BeAgAuGeS4 (I-4)

This crystal was modelled from BeCu2GeSe4 (I-42m; itself a constructed crystal) by replacing 50% of the Cu by Ag in an ordered pattern, then replacing Se by S, then replacing Cu by Au.

Our DFT code relaxed the cell in HSE06, with our DFT code's soft PAW datasets, plane waves to 420 eV, Gaussian smearing of 0.02 eV. A copy was also relaxed with r2SCAN (our DFT code) and the hybrid CAM-B3LYP+SOC (our DFT code).

Computing times, on virtual CPUs of a shared AMD EPYC server
Method | k-points | One run
HSE06 (our DFT code) | 7×7×7 | 70 s on 6 CPUs
r2SCAN (our DFT code) | 7×7×7 | 84 s on 1 CPU
r2SCAN+rVV10 (VASP) | 7×7×7 | not given
CAM-B3LYP+SOC (our DFT code) | 3×3×3 | 3.1 min on 2 CPUs
G0W0@r2SCAN (VASP) | 4×4×4 | not given
evGW0@PBEsol (VASP) | 3×3×3 | not given
One run is the wall time to compute the 8-atom cell from scratch, at fixed geometry with those k-points, plus any analysis of its bands, orbitals and charges, which differs between methods. Semilocal runs correct the energies, forces and stresses of CAM-B3LYP+SOC (our DFT code) for a coarse k-mesh, and a single run's time leaves them out.

A machine-learned potential finds that this structure, once disturbed, distorts and gains at least 15 meV per atom. The formation energy's elemental references include the S8 molecule. CAM-B3LYP is a long-range-corrected hybrid that was made for molecules, and leaves out a solid's screening. CAM-B3LYP typically makes a semiconductor's gap 2.5 eV too wide.

The crystal is tetragonal (I-4). Its primitive cell in POSCAR format:
BeAgAuGeS4
1.0
-2.5392 2.5392 6.0969
2.5392 -2.5392 6.0969
2.5392 2.5392 -6.0969
Be Ag Au Ge S
1 1 1 1 4
Direct
0 0 0
0.25 0.75 0.5
0.75 0.25 0.5
0.5 0.5 0
0.859 0.3411 0.9941
0.6589 0.653 0.5179
0.347 0.8649 0.0059
0.1351 0.141 0.4821

At 0 K, HSE06 finds it unstable, with imaginary vibration at the zone centre (down to 38i cm⁻¹).

Band gap (eV): HSE06 gives 1.47, r2SCAN gives 0.78, CAM-B3LYP+SOC gives 4.18
Formation energy (eV/atom): HSE06 gives −0.400, r2SCAN gives −0.415
Volume per atom (Å³): HSE06 gives 19.66, r2SCAN gives 19.59, CAM-B3LYP+SOC gives 19.98
Harmonic-mean electron mass (m_e): r2SCAN gives 0.192
Harmonic-mean hole mass (m_e): r2SCAN gives 0.37

In HSE06 the gap is direct. The self-consistent evGW0@PBEsol in the program VASP gives a band gap of 1.40 eV.